Relaxed structures from a DFT study of Sc on Ir's site at the 1/2⟨110⟩ edge dislocation in Ir (Fm-3m)

They can include metastable forms and reference structures, such as a clean host or a free molecule. Learned potentials proposed many of the starting structures, and made any amorphous part.

The defect in the dipole's cell (Ir743Sc), relaxed in PBEsol with the first 502 atoms held:
744
Lattice="42.242 0 0 0.0701 26.5451 2.3458 0 0 9.383" pbc="T T T"
Ir 19.674 1.133 0.743
Ir 16.853 1.278 0.72
Ir 14.026 1.4 0.69
Ir 28.224 7.383 0.734
Ir 30.926 7.353 0.733
Ir 33.63 7.372 0.733
Ir 36.332 7.435 0.734
Ir 25.526 7.457 0.736
Ir 39.026 7.532 0.736
Ir 22.84 7.565 0.741
Ir 41.702 7.654 0.747
Ir 30.897 0.72 0.81
Ir 33.708 0.748 0.805
Ir 28.086 0.762 0.802
Ir 36.507 0.834 0.788
Ir 25.286 0.861 0.784
Ir 22.484 0.992 0.763
Ir 39.303 0.955 0.769
Ir 42.103 1.085 0.75
Ir 20.177 7.7 0.76
Ir 2.107 7.796 0.775
Ir 17.555 7.863 0.803
Ir 4.707 7.96 0.83
Ir 7.276 8.044 0.896
Ir 9.841 8.022 0.949
Ir 12.414 8.031 0.931
Ir 14.977 8.009 0.867
Ir 6.8 3.602 1.431
Ir 9.733 3.622 1.377
Ir 12.665 3.618 1.392
Ir 26.747 3.003 1.547
Ir 23.969 3.109 1.533
Ir 37.836 3.08 1.538
Ir 21.181 3.238 1.515
Ir 40.616 3.198 1.523
Ir 1.162 3.329 1.503
Ir 18.383 3.382 1.49
Ir 3.962 3.468 1.474
Ir 15.565 3.534 1.456
Ir 26.924 9.634 1.507
Ir 29.598 9.582 1.502
Ir 32.273 9.576 1.502
Ir 34.949 9.616 1.505
Ir 24.257 9.728 1.515
Ir 37.622 9.698 1.511
Ir 40.283 9.813 1.522
Ir 0.686 9.95 1.541
Ir 21.604 9.854 1.529
Ir 32.251 16.246 1.454
Ir 27.051 16.293 1.478
Ir 29.657 16.252 1.456
Ir 34.857 16.272 1.474
Ir 24.436 16.409 1.514
Ir 37.472 16.372 1.509
Ir 21.813 16.566 1.547
Ir 29.52 2.937 1.554
Ir 32.292 2.931 1.555
Ir 35.063 2.984 1.55
Ir 18.97 10.005 1.554
Ir 13.737 10.248 1.623
Ir 16.351 10.158 1.589
Ir 19.172 16.71 1.567
Ir 8.284 5.759 2.011
Ir 11.192 5.761 1.983
Ir 14.15 5.728 2.069
Ir 30.959 18.503 2.138
Ir 17.116 5.632 2.23
Ir 5.264 5.703 2.182
Ir 25.824 18.547 2.247
Ir 28.391 18.484 2.179
Ir 33.528 18.474 2.174
Ir 36.094 18.517 2.24
Ir 30.916 5.138 2.314
Ir 25.435 5.249 2.306
Ir 28.178 5.171 2.312
Ir 33.652 5.159 2.313
Ir 36.393 5.227 2.308
Ir 39.138 5.327 2.3
Ir 22.684 5.359 2.296
Ir 41.892 5.447 2.288
Ir 19.923 5.49 2.277
Ir 2.424 5.579 2.26
Ir 28.289 11.823 2.272
Ir 30.942 11.795 2.265
Ir 33.597 11.81 2.27
Ir 25.635 11.898 2.285
Ir 36.253 11.873 2.282
Ir 22.99 12.017 2.301
Ir 38.904 11.98 2.296
Ir 20.355 12.164 2.323
Ir 23.235 18.714 2.306
Ir 20.597 18.867 2.339
Ir 21.048 25.434 2.341
Ir 18.241 25.573 2.321
Ir 17.726 12.317 2.352
Ir 29.523 25.076 2.418
Ir 32.396 25.071 2.42
Ir 35.229 25.132 2.395
Ir 26.69 25.154 2.39
Ir 23.864 25.29 2.364
Ir 38.052 25.254 2.368
Ir 29.635 14.025 3.025
Ir 32.262 14.019 3.023
Ir 27.004 14.073 3.048
Ir 34.894 14.053 3.044
Ir 26.686 0.806 3.139
Ir 35.109 0.785 3.143
Ir 23.885 0.924 3.119
Ir 37.904 0.892 3.124
Ir 40.702 1.019 3.105
Ir 21.08 1.062 3.099
Ir 18.266 1.205 3.077
Ir 15.44 1.345 3.052
Ir 26.874 7.415 3.08
Ir 29.575 7.362 3.079
Ir 32.278 7.357 3.079
Ir 34.981 7.399 3.079
Ir 24.181 7.507 3.083
Ir 37.68 7.48 3.08
Ir 21.505 7.63 3.094
Ir 40.367 7.59 3.086
Ir 0.788 7.722 3.104
Ir 18.86 7.777 3.123
Ir 3.413 7.877 3.145
Ir 37.529 14.145 3.074
Ir 24.372 14.179 3.08
Ir 21.742 14.33 3.109
Ir 19.109 14.479 3.132
Ir 19.435 21.139 3.143
Ir 29.49 0.733 3.153
Ir 32.305 0.725 3.155
Ir 16.264 7.949 3.179
Ir 5.994 8.019 3.209
Ir 13.695 8.034 3.247
Ir 36.879 20.834 3.233
Ir 25.017 20.865 3.222
Ir 22.2 21.005 3.166
Ir 8.557 8.041 3.273
Ir 11.129 8.018 3.297
Ir 28.017 20.781 3.396
Ir 33.872 20.767 3.407
Ir 30.95 20.757 3.455
Ir 8.262 3.624 3.741
Ir 11.193 3.619 3.722
Ir 19.783 3.308 3.849
Ir 2.56 3.398 3.836
Ir 5.374 3.54 3.803
Ir 16.979 3.456 3.82
Ir 14.134 3.597 3.773
Ir 28.261 9.602 3.85
Ir 30.936 9.573 3.847
Ir 33.611 9.59 3.849
Ir 30.954 16.247 3.798
Ir 25.744 16.341 3.842
Ir 28.356 16.264 3.81
Ir 33.552 16.252 3.807
Ir 36.164 16.313 3.837
Ir 30.906 2.926 3.9
Ir 28.134 2.964 3.897
Ir 33.677 2.951 3.899
Ir 36.449 3.028 3.89
Ir 25.36 3.052 3.886
Ir 39.225 3.137 3.877
Ir 22.576 3.172 3.871
Ir 42.009 3.262 3.859
Ir 25.59 9.676 3.856
Ir 36.286 9.652 3.853
Ir 22.928 9.787 3.867
Ir 38.954 9.752 3.861
Ir 20.285 9.927 3.886
Ir 41.608 9.879 3.876
Ir 17.659 10.085 3.916
Ir 38.783 16.446 3.872
Ir 23.126 16.487 3.878
Ir 20.495 16.641 3.904
Ir 17.845 16.773 3.92
Ir 20.944 23.258 3.926
Ir 18.154 23.39 3.906
Ir 15.043 10.213 3.953
Ir 35.338 22.936 3.996
Ir 26.57 22.961 3.989
Ir 23.743 23.113 3.952
Ir 38.165 23.075 3.957
Ir 29.488 22.9 4.053
Ir 32.415 22.896 4.056
Ir 9.744 5.763 4.33
Ir 6.777 5.737 4.43
Ir 12.648 5.752 4.35
Ir 15.676 5.691 4.517
Ir 29.673 18.494 4.498
Ir 32.246 18.492 4.493
Ir 24.061 5.301 4.647
Ir 37.765 5.274 4.65
Ir 21.305 5.423 4.634
Ir 40.514 5.385 4.641
Ir 1.031 5.513 4.623
Ir 3.833 5.646 4.58
Ir 18.526 5.561 4.604
Ir 29.616 11.803 4.613
Ir 32.269 11.797 4.612
Ir 34.925 11.836 4.621
Ir 26.962 11.855 4.624
Ir 37.58 11.921 4.634
Ir 24.311 11.953 4.638
Ir 27.109 18.498 4.558
Ir 34.81 18.48 4.551
Ir 24.535 18.626 4.624
Ir 37.382 18.587 4.618
Ir 29.547 5.148 4.66
Ir 32.284 5.142 4.66
Ir 26.807 5.205 4.655
Ir 35.022 5.188 4.657
Ir 40.225 12.045 4.651
Ir 21.671 12.089 4.657
Ir 19.04 12.241 4.683
Ir 16.41 12.382 4.713
Ir 21.922 18.794 4.672
Ir 19.265 18.933 4.693
Ir 25.277 25.217 4.721
Ir 36.641 25.188 4.726
Ir 39.46 25.323 4.703
Ir 22.454 25.363 4.698
Ir 19.644 25.504 4.677
Ir 16.84 25.638 4.656
Ir 28.104 25.104 4.752
Ir 30.959 25.069 4.769
Ir 33.817 25.09 4.755
Ir 19.675 1.132 5.434
Ir 42.103 1.085 5.442
Ir 16.853 1.279 5.411
Ir 14.027 1.4 5.381
Ir 28.224 7.383 5.425
Ir 30.926 7.353 5.424
Ir 33.63 7.372 5.425
Ir 36.332 7.435 5.425
Ir 25.526 7.457 5.427
Ir 39.026 7.532 5.428
Ir 22.84 7.565 5.433
Ir 41.702 7.653 5.439
Ir 28.32 14.043 5.38
Ir 30.949 14.017 5.367
Ir 33.577 14.03 5.377
Ir 25.687 14.118 5.41
Ir 36.212 14.091 5.404
Ir 38.845 14.211 5.434
Ir 23.057 14.252 5.441
Ir 30.897 0.719 5.501
Ir 33.708 0.748 5.496
Ir 28.086 0.762 5.494
Ir 36.507 0.834 5.479
Ir 25.286 0.861 5.475
Ir 22.484 0.992 5.455
Ir 39.303 0.955 5.46
Ir 20.177 7.7 5.451
Ir 2.107 7.796 5.467
Ir 17.555 7.863 5.494
Ir 4.706 7.96 5.521
Ir 20.427 14.406 5.467
Ir 17.789 14.546 5.487
Ir 23.603 20.935 5.532
Ir 38.296 20.897 5.538
Ir 20.814 21.075 5.497
Ir 18.057 21.2 5.483
Ir 7.276 8.044 5.588
Ir 9.841 8.022 5.641
Ir 12.414 8.031 5.622
Ir 14.977 8.009 5.559
Ir 26.485 20.814 5.643
Ir 35.393 20.793 5.664
Ir 29.5 20.763 5.789
Ir 32.4 20.757 5.793
Ir 15.564 3.534 6.148
Ir 6.8 3.602 6.122
Ir 9.733 3.622 6.068
Ir 12.665 3.618 6.084
Ir 32.252 16.246 6.146
Ir 29.657 16.252 6.147
Ir 29.52 2.937 6.245
Ir 32.292 2.931 6.246
Ir 26.747 3.003 6.238
Ir 35.063 2.984 6.241
Ir 23.969 3.109 6.225
Ir 37.836 3.08 6.229
Ir 21.181 3.238 6.207
Ir 40.616 3.198 6.214
Ir 1.162 3.329 6.194
Ir 18.384 3.381 6.181
Ir 3.962 3.468 6.166
Ir 26.924 9.634 6.198
Ir 29.598 9.582 6.194
Ir 32.273 9.576 6.193
Ir 34.949 9.616 6.197
Ir 24.257 9.728 6.206
Ir 37.622 9.698 6.203
Ir 40.283 9.813 6.213
Ir 0.686 9.95 6.232
Ir 21.604 9.854 6.221
Ir 18.97 10.005 6.245
Ir 27.051 16.293 6.17
Ir 34.857 16.272 6.165
Ir 24.436 16.409 6.206
Ir 37.472 16.372 6.201
Ir 21.813 16.566 6.238
Ir 13.737 10.248 6.314
Ir 16.351 10.158 6.28
Ir 19.172 16.71 6.259
Ir 25.15 23.037 6.315
Ir 36.757 23.004 6.319
Ir 22.343 23.187 6.283
Ir 19.548 23.326 6.261
Ir 28.011 22.911 6.367
Ir 30.954 22.9 6.408
Ir 33.889 22.899 6.375
Ir 8.284 5.759 6.702
Ir 11.192 5.761 6.675
Ir 14.15 5.728 6.76
Ir 30.959 18.503 6.829
Ir 17.116 5.632 6.922
Ir 5.264 5.703 6.873
Ir 25.824 18.547 6.938
Ir 28.391 18.484 6.871
Ir 33.528 18.475 6.865
Ir 36.094 18.518 6.931
Ir 30.916 5.138 7.006
Ir 25.435 5.249 6.998
Ir 28.178 5.17 7.004
Ir 33.652 5.159 7.005
Ir 36.393 5.227 7
Ir 39.138 5.327 6.992
Ir 22.684 5.359 6.987
Ir 41.892 5.447 6.98
Ir 19.923 5.49 6.968
Ir 2.424 5.579 6.952
Ir 28.289 11.823 6.963
Ir 30.942 11.795 6.957
Ir 33.597 11.81 6.962
Ir 25.635 11.898 6.976
Ir 36.253 11.873 6.973
Ir 22.99 12.017 6.993
Ir 38.904 11.98 6.988
Ir 20.355 12.164 7.015
Ir 17.726 12.317 7.043
Ir 23.235 18.714 6.997
Ir 20.597 18.867 7.031
Ir 21.048 25.434 7.033
Ir 18.241 25.573 7.013
Ir 29.523 25.076 7.109
Ir 32.396 25.071 7.111
Ir 35.229 25.132 7.087
Ir 26.691 25.154 7.082
Ir 23.864 25.29 7.055
Ir 38.052 25.254 7.06
Ir 15.44 1.345 7.743
Ir 29.635 14.025 7.717
Ir 32.262 14.019 7.715
Ir 27.004 14.073 7.74
Ir 34.894 14.053 7.735
Ir 29.49 0.733 7.845
Ir 32.305 0.726 7.846
Ir 26.686 0.806 7.831
Ir 35.109 0.785 7.834
Ir 23.885 0.924 7.811
Ir 37.904 0.892 7.816
Ir 40.702 1.019 7.797
Ir 21.08 1.062 7.791
Ir 18.266 1.205 7.769
Ir 26.874 7.415 7.772
Ir 29.575 7.362 7.77
Ir 32.278 7.357 7.77
Ir 34.981 7.399 7.771
Ir 24.181 7.507 7.775
Ir 37.68 7.48 7.772
Ir 21.505 7.63 7.786
Ir 40.367 7.59 7.777
Ir 0.788 7.722 7.796
Ir 18.86 7.777 7.815
Ir 3.413 7.877 7.837
Ir 37.529 14.145 7.766
Ir 24.372 14.179 7.771
Ir 21.742 14.33 7.801
Ir 19.109 14.479 7.824
Ir 19.435 21.139 7.835
Ir 16.264 7.949 7.87
Ir 5.994 8.019 7.9
Ir 13.695 8.034 7.938
Ir 36.879 20.834 7.925
Ir 25.017 20.865 7.913
Ir 22.2 21.005 7.857
Ir 8.558 8.041 7.964
Ir 11.129 8.018 7.988
Ir 28.017 20.781 8.088
Ir 30.95 20.757 8.147
Ir 33.872 20.767 8.099
Ir 8.262 3.625 8.433
Ir 11.194 3.619 8.413
Ir 19.783 3.308 8.541
Ir 2.56 3.398 8.527
Ir 5.374 3.54 8.494
Ir 16.979 3.456 8.511
Ir 14.134 3.597 8.465
Ir 28.261 9.602 8.542
Ir 30.935 9.573 8.539
Ir 33.611 9.59 8.54
Ir 25.59 9.676 8.547
Ir 36.286 9.652 8.545
Ir 30.954 16.247 8.49
Ir 25.744 16.341 8.533
Ir 28.356 16.264 8.501
Ir 33.552 16.252 8.499
Ir 36.164 16.312 8.528
Ir 30.906 2.926 8.592
Ir 28.134 2.964 8.589
Ir 33.677 2.951 8.591
Ir 36.449 3.028 8.582
Ir 25.359 3.052 8.578
Ir 39.225 3.137 8.568
Ir 22.576 3.172 8.562
Ir 42.009 3.262 8.551
Ir 22.928 9.787 8.558
Ir 38.954 9.752 8.553
Ir 20.285 9.927 8.577
Ir 41.608 9.879 8.567
Ir 17.659 10.085 8.608
Ir 15.043 10.213 8.644
Ir 38.783 16.446 8.564
Ir 23.126 16.487 8.569
Ir 20.495 16.641 8.596
Ir 17.845 16.773 8.612
Ir 23.743 23.113 8.644
Ir 38.165 23.075 8.649
Ir 20.944 23.258 8.617
Ir 18.154 23.39 8.598
Ir 29.487 22.9 8.744
Ir 32.415 22.896 8.747
Ir 35.338 22.936 8.687
Ir 26.57 22.961 8.68
Ir 9.744 5.764 9.022
Ir 12.648 5.752 9.041
Ir 6.776 5.737 9.122
Ir 15.676 5.691 9.209
Ir 27.109 18.498 9.25
Ir 29.673 18.494 9.189
Ir 32.246 18.492 9.185
Ir 34.81 18.48 9.243
Ir 26.807 5.205 9.347
Ir 35.022 5.188 9.348
Ir 24.061 5.301 9.339
Ir 37.765 5.274 9.342
Ir 21.305 5.423 9.326
Ir 40.515 5.385 9.332
Ir 1.031 5.513 9.315
Ir 3.833 5.646 9.271
Ir 18.526 5.561 9.295
Ir 29.616 11.803 9.304
Ir 32.269 11.797 9.303
Ir 34.925 11.836 9.313
Ir 26.962 11.855 9.315
Ir 37.58 11.921 9.326
Ir 24.311 11.953 9.33
Ir 40.225 12.045 9.342
Ir 21.671 12.089 9.349
Ir 24.535 18.626 9.316
Ir 37.382 18.586 9.31
Ir 16.84 25.638 9.348
Ir 29.547 5.148 9.351
Ir 32.284 5.142 9.352
Ir 19.04 12.241 9.374
Ir 16.41 12.382 9.404
Ir 21.922 18.794 9.363
Ir 19.265 18.933 9.385
Ir 28.104 25.105 9.444
Ir 33.817 25.09 9.447
Ir 25.277 25.217 9.413
Ir 36.641 25.188 9.417
Ir 39.46 25.323 9.395
Ir 22.454 25.363 9.389
Ir 19.644 25.504 9.369
Ir 30.959 25.069 9.461
Ir 28.32 14.043 10.071
Ir 30.949 14.017 10.059
Ir 33.577 14.03 10.068
Ir 25.687 14.118 10.101
Ir 36.212 14.091 10.096
Ir 38.845 14.211 10.126
Ir 23.057 14.252 10.132
Ir 20.427 14.406 10.159
Ir 17.789 14.546 10.179
Ir 23.603 20.935 10.224
Ir 38.296 20.897 10.23
Ir 20.814 21.075 10.189
Ir 18.057 21.2 10.175
Ir 26.485 20.814 10.335
Ir 35.392 20.793 10.356
Ir 29.5 20.763 10.481
Ir 32.401 20.757 10.484
Ir 25.15 23.037 11.006
Ir 36.757 23.004 11.011
Ir 22.343 23.187 10.975
Ir 19.548 23.326 10.952
Ir 28.011 22.911 11.059
Ir 30.954 22.9 11.099
Ir 33.889 22.899 11.067
Ir 2.666 1.222 0.73
Ir 5.489 1.354 0.706
Ir 8.314 1.44 0.678
Ir 11.183 1.451 0.668
Ir 40.094 16.521 1.542
Ir 3.313 10.099 1.57
Ir 5.931 10.222 1.606
Ir 8.54 10.269 1.633
Ir 11.137 10.27 1.638
Ir 0.489 16.661 1.563
Ir 3.148 16.786 1.577
Ir 16.515 16.827 1.579
Ir 5.811 16.866 1.582
Ir 8.501 16.921 1.585
Ir 11.171 16.945 1.59
Ir 13.847 16.906 1.584
Ir 41.544 12.114 2.315
Ir 1.935 12.26 2.34
Ir 38.681 18.671 2.3
Ir 41.314 18.821 2.337
Ir 40.863 25.39 2.347
Ir 1.422 25.523 2.327
Ir 4.22 25.653 2.307
Ir 7.017 25.748 2.289
Ir 15.441 25.697 2.3
Ir 12.64 25.78 2.283
Ir 4.569 12.39 2.37
Ir 15.095 12.433 2.384
Ir 7.204 12.479 2.399
Ir 9.835 12.497 2.417
Ir 12.463 12.49 2.41
Ir 1.716 18.949 2.352
Ir 17.924 18.993 2.352
Ir 4.411 19.054 2.356
Sc 7.129 19.137 2.359
Ir 15.232 19.092 2.356
Ir 9.85 19.168 2.358
Ir 12.558 19.151 2.358
Ir 6.9 1.405 3.037
Ir 12.609 1.435 3.022
Ir 9.745 1.452 3.015
Ir 1.264 1.151 3.086
Ir 4.075 1.29 3.065
Ir 40.161 14.284 3.102
Ir 0.553 14.429 3.125
Ir 3.197 14.562 3.143
Ir 16.466 14.604 3.149
Ir 0.222 21.096 3.147
Ir 2.979 21.212 3.134
Ir 5.713 21.323 3.132
Ir 13.942 21.342 3.127
Ir 16.684 21.254 3.132
Ir 8.475 21.387 3.127
Ir 11.201 21.381 3.121
Ir 5.848 14.66 3.159
Ir 8.504 14.715 3.169
Ir 11.158 14.725 3.171
Ir 13.813 14.687 3.163
Ir 39.698 20.964 3.17
Ir 2.001 10.024 3.9
Ir 4.623 10.169 3.934
Ir 41.412 16.594 3.9
Ir 1.818 16.73 3.916
Ir 4.49 16.846 3.922
Ir 7.155 16.9 3.942
Ir 12.506 16.934 3.931
Ir 15.181 16.872 3.929
Ir 9.823 16.953 3.93
Ir 40.96 23.215 3.931
Ir 1.502 23.344 3.911
Ir 4.267 23.479 3.903
Ir 15.376 23.502 3.893
Ir 7.058 23.551 3.883
Ir 9.848 23.616 3.887
Ir 12.606 23.577 3.884
Ir 7.237 10.255 3.967
Ir 9.84 10.272 3.984
Ir 12.435 10.264 3.979
Ir 5.62 25.708 4.644
Ir 14.043 25.746 4.637
Ir 8.417 25.786 4.629
Ir 11.231 25.797 4.626
Ir 0.62 12.187 4.672
Ir 3.252 12.332 4.699
Ir 5.885 12.439 4.73
Ir 13.778 12.468 4.744
Ir 39.988 18.75 4.668
Ir 0.396 18.889 4.695
Ir 3.081 19.008 4.704
Ir 16.584 19.046 4.701
Ir 5.769 19.097 4.715
Ir 13.891 19.127 4.706
Ir 8.489 19.155 4.716
Ir 11.183 19.166 4.706
Ir 42.263 25.458 4.684
Ir 2.823 25.586 4.664
Ir 8.522 12.491 4.756
Ir 11.148 12.501 4.76
Ir 2.668 1.22 5.422
Ir 5.489 1.355 5.397
Ir 8.315 1.442 5.368
Ir 11.181 1.45 5.361
Ir 41.478 14.357 5.46
Ir 1.873 14.497 5.48
Ir 4.522 14.618 5.496
Ir 7.177 14.672 5.525
Ir 9.831 14.726 5.517
Ir 12.486 14.711 5.513
Ir 15.14 14.652 5.502
Ir 41.087 21.03 5.501
Ir 1.604 21.155 5.484
Ir 4.35 21.266 5.473
Ir 7.095 21.336 5.461
Ir 15.312 21.302 5.474
Ir 9.834 21.384 5.465
Ir 12.568 21.366 5.467
Ir 40.095 16.521 6.233
Ir 16.764 23.45 6.245
Ir 5.671 23.508 6.229
Ir 13.989 23.544 6.232
Ir 8.446 23.578 6.221
Ir 11.219 23.594 6.231
Ir 3.313 10.1 6.262
Ir 5.931 10.221 6.298
Ir 8.541 10.268 6.325
Ir 11.137 10.271 6.329
Ir 0.491 16.664 6.255
Ir 3.147 16.786 6.266
Ir 16.515 16.827 6.271
Ir 5.819 16.882 6.279
Ir 8.493 16.937 6.283
Ir 11.171 16.944 6.278
Ir 13.845 16.908 6.277
Ir 39.564 23.146 6.288
Ir 0.114 23.28 6.266
Ir 2.893 23.404 6.252
Ir 41.544 12.115 7.006
Ir 1.936 12.26 7.03
Ir 38.678 18.672 6.992
Ir 41.308 18.822 7.029
Ir 1.729 18.95 7.044
Ir 17.928 18.994 7.044
Ir 4.402 19.055 7.048
Ir 7.128 19.132 7.049
Ir 15.239 19.091 7.048
Ir 9.859 19.167 7.05
Ir 12.544 19.152 7.049
Ir 40.863 25.39 7.039
Ir 1.422 25.524 7.021
Ir 4.22 25.65 7.001
Ir 7.017 25.748 6.983
Ir 15.441 25.696 6.992
Ir 9.825 25.8 6.972
Ir 12.64 25.78 6.977
Ir 4.568 12.393 7.059
Ir 15.094 12.433 7.075
Ir 7.204 12.477 7.089
Ir 9.835 12.501 7.106
Ir 12.463 12.489 7.1
Ir 6.901 1.406 7.728
Ir 12.612 1.437 7.713
Ir 9.742 1.453 7.706
Ir 1.263 1.153 7.778
Ir 4.077 1.291 7.756
Ir 40.16 14.284 7.793
Ir 0.553 14.429 7.816
Ir 3.194 14.561 7.832
Ir 16.466 14.604 7.84
Ir 0.224 21.094 7.838
Ir 2.977 21.213 7.83
Ir 5.724 21.306 7.815
Ir 13.94 21.339 7.817
Ir 16.684 21.254 7.824
Ir 8.463 21.367 7.811
Ir 11.202 21.382 7.817
Ir 5.847 14.661 7.855
Ir 8.506 14.716 7.866
Ir 11.161 14.723 7.86
Ir 13.814 14.687 7.854
Ir 39.699 20.964 7.861
Ir 2.002 10.026 8.592
Ir 4.622 10.168 8.625
Ir 41.411 16.594 8.591
Ir 1.818 16.729 8.611
Ir 4.481 16.835 8.622
Ir 7.156 16.922 8.633
Ir 9.834 16.943 8.63
Ir 12.507 16.933 8.627
Ir 15.181 16.872 8.62
Ir 40.962 23.214 8.622
Ir 1.505 23.343 8.604
Ir 4.287 23.458 8.588
Ir 15.375 23.502 8.583
Ir 7.059 23.57 8.559
Ir 9.829 23.592 8.573
Ir 12.603 23.576 8.576
Ir 7.238 10.257 8.656
Ir 9.841 10.272 8.675
Ir 12.435 10.266 8.67
Ir 5.616 25.708 9.336
Ir 14.041 25.745 9.329
Ir 8.421 25.786 9.32
Ir 11.232 25.799 9.319
Ir 0.619 12.186 9.363
Ir 3.253 12.334 9.391
Ir 5.887 12.437 9.421
Ir 8.52 12.488 9.447
Ir 13.778 12.467 9.435
Ir 39.988 18.75 9.359
Ir 0.396 18.888 9.381
Ir 3.082 19.005 9.39
Ir 16.584 19.046 9.392
Ir 5.769 19.097 9.383
Ir 13.891 19.127 9.391
Ir 8.488 19.154 9.383
Ir 11.183 19.164 9.393
Ir 42.265 25.457 9.375
Ir 2.823 25.587 9.356
Ir 11.148 12.502 9.453
Ir 7.095 21.361 10.149
Ir 41.476 14.356 10.151
Ir 1.869 14.496 10.171
Ir 4.51 14.593 10.183
Ir 7.177 14.693 10.203
Ir 9.842 14.702 10.204
Ir 12.489 14.71 10.205
Ir 15.141 14.651 10.193
Ir 41.087 21.031 10.192
Ir 1.603 21.154 10.18
Ir 4.362 21.257 10.173
Ir 15.311 21.302 10.165
Ir 9.823 21.374 10.165
Ir 12.569 21.364 10.163
Ir 2.898 23.402 10.94
Ir 16.764 23.45 10.936
Ir 5.674 23.51 10.927
Ir 13.989 23.544 10.924
Ir 8.444 23.58 10.919
Ir 11.214 23.592 10.919
Ir 39.564 23.146 10.98
Ir 0.114 23.28 10.958
Ir 9.825 25.804 11.662
